Relaxed structures: Pmc21 ScAlN2(010) [wurtzite (10-10)] on R3m InSe(0001)

4 cells of ScAlN2(010) on 5 of InSe(0001), with [100] along [10-10]; the film is strained by +4.9% and +1.9% in the plane and −3.4% along its normal. The learned potential PET-MAD placed the film on the substrate, for up to three pairs of terminations. DFT then relaxed up to 6 Å on each side of the interface, with the rest of the substrate held and the rest of the film rigid, and the same atoms of each slab alone.

The interface (32 Al, 30 In, 64 N, 32 Sc and 30 Se atoms), relaxed in r2SCAN+rVV10:
188
Lattice="0 6.9663 0 -10.055 -3.4832 0 0 0 60.48" pbc="T T F"
Se -10.05 -3.477 7.522
Se -8.039 0.006 7.522
Se -4.017 0.006 7.522
Se -6.028 3.489 7.522
Se -2.006 3.489 7.522
In -10.05 -1.155 8.795
In -6.028 -1.155 8.795
In -8.039 2.328 8.795
In -4.017 2.328 8.795
In -2.006 5.812 8.795
In -6.033 -1.161 11.59
In -8.044 2.322 11.59
In -4.022 2.322 11.59
In 0 2.322 11.59
In -2.011 5.805 11.59
Se -8.044 0 12.861
Se -4.022 0 12.861
Se 0 0 12.861
Se -6.033 3.483 12.861
Se -2.011 3.483 12.861
Se -6.033 -1.161 15.965
Se -8.044 2.322 15.965
Se -4.022 2.322 15.965
Se 0 2.322 15.965
Se -2.011 5.805 15.965
In -8.044 -2.322 17.235
In -6.033 1.161 17.235
In -2.011 1.161 17.235
In -4.022 4.644 17.235
In 0 4.644 17.235
In -8.044 -2.322 20.023
In -6.033 1.161 20.023
In -2.011 1.161 20.023
In -4.022 4.644 20.023
In 0 4.644 20.023
Se -6.033 -1.161 21.293
Se -8.044 2.322 21.293
Se -4.022 2.322 21.293
Se 0 2.322 21.293
Se -2.011 5.805 21.293
Se -8.044 -2.322 24.397
Se -6.033 1.161 24.397
Se -2.011 1.161 24.397
Se -4.022 4.644 24.397
Se 0 4.644 24.397
In -8.047 -0.011 25.635
In -2.004 3.476 25.642
In -4.029 0.002 25.657
In -0.004 0.014 25.7
In -6.028 3.492 25.687
In -8.059 0.046 28.4
In -1.935 3.483 28.418
In -4.077 -0.009 28.454
In -5.989 3.427 28.512
In -0.025 6.895 28.535
Se -8.027 -2.322 29.734
Se -3.935 4.625 29.748
Se -10.031 1.114 29.834
Se -6.077 1.123 29.808
Se -2.073 1.155 29.765
Sc -8.069 -0.667 32.335
Sc -3.053 -0.643 32.327
Sc -3.05 2.831 32.325
Sc -8.07 2.858 32.335
N -5.096 -0.642 32.458
N -5.092 2.836 32.452
N -0.06 2.835 32.459
N -0.061 6.325 32.456
Al -5.584 1.098 33.19
Al -0.558 1.096 33.187
Al -5.573 4.579 33.189
Al -0.549 4.581 33.192
N -7.493 -2.388 33.287
N -7.505 1.099 33.252
N -2.478 1.095 33.274
N -2.47 4.579 33.255
N -10.016 -2.386 34.983
N -10.015 1.097 34.984
Al -8.134 1.097 35.048
N -4.991 1.098 34.985
N -4.982 4.58 34.982
Al -8.136 -2.386 35.065
Al -3.11 1.097 35.058
Al -3.104 4.579 35.05
N -7.702 -0.642 35.896
Sc -5.525 -0.645 35.94
N -2.674 -0.646 35.896
N -7.702 2.837 35.897
Sc -5.526 2.84 35.941
N -2.673 2.839 35.896
Sc -0.499 2.839 35.941
Sc -0.499 6.322 35.941
Sc -8.037 -0.644 38
N -5.192 -0.643 38.037
Sc -3.01 -0.644 38
Sc -8.037 2.839 38
N -5.192 2.841 38.037
Sc -3.01 2.839 38
N -0.165 2.841 38.037
N -0.165 6.324 38.037
Al -5.611 1.094 38.894
Al -0.584 1.094 38.894
Al -5.611 4.577 38.894
Al -0.584 4.577 38.894
N -7.493 -2.387 38.992
N -7.493 1.096 38.992
N -2.465 1.096 38.992
N -2.465 4.58 38.992
N -10.006 -2.386 40.655
N -10.006 1.098 40.655
N -4.979 1.097 40.655
N -4.979 4.581 40.655
Al -8.124 -2.39 40.754
Al -8.124 1.093 40.754
Al -3.096 1.093 40.754
Al -3.096 4.576 40.754
N -7.707 -0.641 41.611
Sc -5.522 -0.644 41.648
N -2.679 -0.641 41.611
N -7.707 2.842 41.611
Sc -5.522 2.839 41.648
N -2.679 2.842 41.611
Sc -0.495 2.839 41.648
Sc -0.495 6.322 41.648
Sc -8.037 -0.644 43.717
Sc -3.01 -0.644 43.717
Sc -8.037 2.839 43.717
Sc -3.01 2.839 43.717
N -5.192 -0.643 43.755
N -5.192 2.841 43.755
N -0.165 2.841 43.755
N -0.165 6.324 43.755
Al -5.611 1.094 44.611
Al -0.584 1.094 44.611
Al -5.611 4.577 44.611
Al -0.584 4.577 44.611
N -7.493 -2.387 44.709
N -7.493 1.096 44.709
N -2.465 1.096 44.709
N -2.465 4.58 44.709
N -10.006 -2.386 46.372
N -10.006 1.098 46.372
N -4.979 1.097 46.372
N -4.979 4.581 46.372
Al -8.124 -2.39 46.472
Al -8.124 1.093 46.472
Al -3.096 1.093 46.472
Al -3.096 4.576 46.472
N -7.707 -0.641 47.329
N -2.679 -0.641 47.329
N -7.707 2.842 47.329
N -2.679 2.842 47.329
Sc -5.522 -0.644 47.365
Sc -5.522 2.839 47.365
Sc -0.495 2.839 47.365
Sc -0.495 6.322 47.365
Sc -8.033 -0.641 49.43
Sc -3.005 -0.641 49.43
Sc -8.033 2.842 49.43
Sc -3.005 2.842 49.43
N -5.188 -0.642 49.47
N -5.188 2.841 49.47
N -0.16 2.841 49.47
N -0.16 6.324 49.47
Al -5.61 1.1 50.288
Al -0.582 1.1 50.288
Al -5.61 4.583 50.288
Al -0.582 4.583 50.288
N -7.484 -2.383 50.383
N -7.484 1.1 50.383
N -2.456 1.1 50.383
N -2.456 4.583 50.383
N -9.995 -2.384 52.07
N -9.995 1.099 52.07
N -4.967 1.099 52.07
N -4.967 4.582 52.07
Al -8.074 -2.384 52.189
Al -8.074 1.099 52.189
Al -3.046 1.099 52.189
Al -3.046 4.582 52.189
N -7.61 -0.644 52.925
Sc -5.581 -0.642 52.937
N -2.582 -0.644 52.925
N -7.61 2.84 52.925
Sc -5.581 2.841 52.937
N -2.582 2.84 52.925
Sc -0.553 2.841 52.937
Sc -0.553 6.324 52.937

The strained slab of Pmc21 ScAlN2(010) [wurtzite (10-10)] alone (32 Al, 64 N and 32 Sc atoms), relaxed in r2SCAN+rVV10:
128
Lattice="0 6.9663 0 -10.055 -3.4832 0 0 0 33.6" pbc="T T F"
Sc -8.108 -0.64 6.516
Sc -3.08 -0.64 6.516
Sc -8.108 2.843 6.516
Sc -3.08 2.843 6.516
N -5.109 -0.64 6.557
N -5.109 2.844 6.557
N -0.082 2.844 6.557
N -0.082 6.327 6.557
Al -5.586 1.102 7.292
Al -0.558 1.102 7.293
Al -5.586 4.585 7.293
Al -0.558 4.585 7.293
N -7.51 -2.381 7.4
N -7.51 1.102 7.4
N -2.482 1.102 7.4
N -2.482 4.585 7.4
N -10.027 -2.381 9.1
N -10.027 1.102 9.1
N -4.999 1.102 9.1
N -4.999 4.585 9.1
Al -8.15 -2.381 9.188
Al -8.15 1.102 9.188
Al -3.123 1.102 9.188
Al -3.123 4.585 9.188
N -7.717 -0.64 10.015
N -2.689 -0.64 10.015
N -7.717 2.843 10.015
N -2.689 2.843 10.015
Sc -5.538 -0.64 10.055
Sc -5.538 2.843 10.055
Sc -0.51 2.843 10.055
Sc -0.51 6.326 10.055
Sc -8.054 -0.641 12.118
Sc -3.026 -0.641 12.118
Sc -8.054 2.842 12.118
Sc -3.026 2.842 12.118
N -5.209 -0.639 12.155
N -5.209 2.844 12.155
N -0.181 2.844 12.155
N -0.181 6.327 12.155
Al -5.628 1.097 13.011
Al -0.6 1.097 13.011
Al -5.628 4.58 13.011
Al -0.6 4.58 13.011
N -7.509 -2.384 13.11
N -7.509 1.1 13.11
N -2.482 1.1 13.11
N -2.482 4.583 13.11
N -10.023 -2.382 14.773
N -10.023 1.101 14.773
N -4.995 1.101 14.773
N -4.995 4.584 14.773
Al -8.14 -2.387 14.872
Al -8.14 1.096 14.872
Al -3.113 1.096 14.872
Al -3.113 4.579 14.872
N -7.724 -0.638 15.729
N -2.696 -0.638 15.729
N -7.724 2.846 15.729
N -2.696 2.846 15.729
Sc -5.539 -0.641 15.766
Sc -5.539 2.842 15.766
Sc -0.511 2.842 15.766
Sc -0.511 6.325 15.766
Sc -8.054 -0.641 17.835
Sc -3.026 -0.641 17.835
Sc -8.054 2.842 17.835
Sc -3.026 2.842 17.835
N -5.209 -0.639 17.872
N -5.209 2.844 17.872
N -0.181 2.844 17.872
N -0.181 6.327 17.872
Al -5.628 1.097 18.729
Al -0.6 1.097 18.729
Al -5.628 4.58 18.729
Al -0.6 4.58 18.729
N -7.509 -2.384 18.827
N -7.509 1.1 18.827
N -2.482 1.1 18.827
N -2.482 4.583 18.827
N -10.023 -2.382 20.49
N -10.023 1.101 20.49
N -4.995 1.101 20.49
N -4.995 4.584 20.49
Al -8.14 -2.387 20.589
Al -8.14 1.096 20.589
Al -3.113 1.096 20.589
Al -3.113 4.579 20.589
N -7.724 -0.638 21.447
N -2.696 -0.638 21.447
N -7.724 2.846 21.447
N -2.696 2.846 21.447
Sc -5.539 -0.641 21.483
Sc -5.539 2.842 21.483
Sc -0.511 2.842 21.483
Sc -0.511 6.325 21.483
Sc -8.049 -0.638 23.548
Sc -3.022 -0.638 23.548
Sc -8.049 2.845 23.548
Sc -3.022 2.845 23.548
N -5.204 -0.639 23.587
N -5.204 2.844 23.587
N -0.177 2.844 23.587
N -0.177 6.327 23.587
Al -5.626 1.103 24.405
Al -0.599 1.103 24.405
Al -5.626 4.586 24.405
Al -0.599 4.586 24.405
N -7.5 -2.38 24.5
N -7.5 1.104 24.5
N -2.473 1.103 24.5
N -2.473 4.587 24.5
N -10.011 -2.381 26.188
N -10.011 1.102 26.188
N -4.984 1.102 26.188
N -4.984 4.585 26.188
Al -8.09 -2.381 26.307
Al -8.09 1.102 26.307
Al -3.063 1.102 26.307
Al -3.063 4.585 26.307
N -7.626 -0.64 27.043
N -2.599 -0.64 27.043
N -7.626 2.843 27.043
N -2.599 2.843 27.043
Sc -5.597 -0.639 27.055
Sc -5.597 2.844 27.055
Sc -0.57 2.844 27.055
Sc -0.57 6.328 27.055
